Relaxed structures: CuTiGe

Films of CuTiGe were cut with (001) or (100) faces. Each has the bulk's composition, and bare surfaces. Indices refer to the conventional cell of the ordered crystal (I4/mmm). The in-plane lattice was held at the bulk's, and all atoms relaxed.

CuTiGe (I4/mmm), relaxed in PBEsol (our DFT code):
{"group": "I4/mmm", "cell": {"a": 3.612, "c": 13.043}, "sites": [["Cu", "4c", 0, 0.5, 0], ["Ge", "4e", 0, 0, 0.3673], ["Ti", "4e", 0, 0, 0.17]]}

CuTiGe (I4/mmm), relaxed in LDA (CP2K):
{"group": "I4/mmm", "cell": {"a": 3.578, "c": 12.916}, "sites": [["Cu", "4c", 0, 0.5, 0], ["Ge", "4e", 0, 0, 0.3663], ["Ti", "4e", 0, 0, 0.1697]]}

The (001) surface of CuTiGe (I4/mmm), 13.0 Å film, relaxed in r2SCAN (our DFT code):
12
Lattice="3.6334 0 0 0 3.6334 0 0 0 23.9549" pbc="T T F"
Ti 1.817 1.817 6.648
Ge 0 0 6.731
Cu 1.817 0 8.691
Cu 0 1.817 8.691
Ge 0 0 10.456
Ti 1.817 1.817 10.904
Ti 0 0 13.05
Ge 1.817 1.817 13.499
Cu 1.817 0 15.264
Cu 0 1.817 15.264
Ge 1.817 1.817 17.224
Ti 0 0 17.307

The (001) surface of CuTiGe (I4/mmm), 13.0 Å film, relaxed in PBEsol (our DFT code):
12
Lattice="3.6116 0 0 0 3.6116 0 0 0 23.9549" pbc="T T F"
Ti 1.806 1.806 6.691
Ge 0 0 6.78
Cu 1.806 0 8.714
Cu 0 1.806 8.714
Ge 0 0 10.463
Ti 1.806 1.806 10.923
Ti 0 0 13.032
Ge 1.806 1.806 13.492
Cu 1.806 0 15.24
Cu 0 1.806 15.24
Ge 1.806 1.806 17.175
Ti 0 0 17.264

The (001) surface of CuTiGe (I4/mmm), 13.0 Å film, relaxed in LDA (CP2K):
12
Lattice="3.5777 0 0 0 3.5777 0 0 0 23.9549" pbc="T T F"
Ti 1.789 1.789 6.735
Ge 0 0 6.808
Cu 1.789 0 8.748
Cu 0 1.789 8.748
Ge 0 0 10.485
Ti 1.789 1.789 10.933
Ti 0 0 13.022
Ge 1.789 1.789 13.47
Cu 1.789 0 15.207
Cu 0 1.789 15.207
Ge 1.789 1.789 17.147
Ti 0 0 17.22

The (100) surface of CuTiGe (I4/mmm), 10.8 Å film, relaxed in r2SCAN (our DFT code):
36
Lattice="13.1366 0 0 0 3.6334 0 0 0 22.0292" pbc="T T F"
Ge 1.741 1.817 6.337
Ge 11.395 1.817 6.337
Cu 0 0 6.501
Cu 6.568 0 6.549
Ti 4.308 1.817 6.632
Ti 8.829 1.817 6.632
Cu 0 1.817 8.208
Ti 2.232 0 8.256
Ge 4.822 0 8.326
Ge 8.315 0 8.326
Ti 10.905 0 8.256
Cu 6.568 1.817 8.376
Cu 0 0 10.075
Ge 1.737 1.817 10.062
Ti 4.332 1.817 10.136
Ti 8.805 1.817 10.136
Ge 11.4 1.817 10.062
Cu 6.568 0 10.156
Ti 2.237 0 11.894
Ti 10.9 0 11.894
Cu 0 1.817 11.873
Ge 4.831 0 11.967
Ge 8.305 0 11.967
Cu 6.568 1.817 11.954
Cu 0 0 13.653
Ge 1.747 1.817 13.703
Ge 11.39 1.817 13.703
Cu 6.568 0 13.822
Ti 4.337 1.817 13.773
Ti 8.8 1.817 13.773
Ti 2.261 0 15.398
Ti 10.876 0 15.398
Cu 0 1.817 15.48
Cu 6.568 1.817 15.529
Ge 4.827 0 15.693
Ge 8.309 0 15.693

The (100) surface of CuTiGe (I4/mmm), 10.8 Å film, relaxed in PBEsol (our DFT code):
36
Lattice="13.0428 0 0 0 3.6116 0 0 0 22.0292" pbc="T T F"
Ge 1.718 1.806 6.344
Ge 11.325 1.806 6.344
Cu 0 0 6.523
Cu 6.521 0 6.568
Ti 4.273 1.806 6.665
Ti 8.77 1.806 6.665
Cu 0 1.806 8.222
Ti 2.222 0 8.268
Ti 10.821 0 8.268
Ge 4.792 0 8.35
Ge 8.251 0 8.35
Cu 6.521 1.806 8.393
Cu 0 0 10.075
Ge 1.725 1.806 10.061
Ti 4.295 1.806 10.146
Ti 8.748 1.806 10.146
Ge 11.318 1.806 10.061
Cu 6.521 0 10.167
Ti 2.227 0 11.883
Ti 10.816 0 11.883
Cu 0 1.806 11.862
Ge 4.797 0 11.968
Ge 8.246 0 11.968
Cu 6.521 1.806 11.954
Cu 0 0 13.637
Ge 1.729 1.806 13.679
Ge 11.314 1.806 13.679
Cu 6.521 0 13.807
Ti 4.299 1.806 13.761
Ti 8.743 1.806 13.761
Ti 2.249 0 15.364
Ti 10.794 0 15.364
Cu 0 1.806 15.461
Cu 6.521 1.806 15.507
Ge 4.803 0 15.686
Ge 8.24 0 15.686

The (100) surface of CuTiGe (I4/mmm), 10.8 Å film, relaxed in LDA (CP2K):
36
Lattice="12.916 0 0 0 3.5777 0 0 0 22.0292" pbc="T T F"
Ge 1.718 1.789 6.394
Ge 11.198 1.789 6.394
Cu 0 0 6.561
Cu 6.458 0 6.611
Ti 4.249 1.789 6.701
Ti 8.668 1.789 6.701
Ti 2.197 0 8.298
Ti 10.719 0 8.298
Cu 0 1.789 8.252
Ge 4.731 0 8.374
Ge 8.185 0 8.374
Cu 6.458 1.789 8.414
Cu 0 0 10.087
Ge 1.719 1.789 10.073
Ge 11.197 1.789 10.073
Cu 6.458 0 10.172
Ti 4.255 1.789 10.153
Ti 8.661 1.789 10.153
Ti 2.203 0 11.876
Ti 10.713 0 11.876
Cu 0 1.789 11.857
Cu 6.458 1.789 11.943
Ge 4.739 0 11.956
Ge 8.177 0 11.956
Cu 0 0 13.615
Ge 1.727 1.789 13.655
Ti 4.261 1.789 13.732
Ti 8.655 1.789 13.732
Ge 11.189 1.789 13.655
Cu 6.458 0 13.777
Ti 2.21 0 15.328
Ti 10.707 0 15.328
Cu 0 1.789 15.418
Cu 6.458 1.789 15.468
Ge 4.74 0 15.636
Ge 8.176 0 15.636
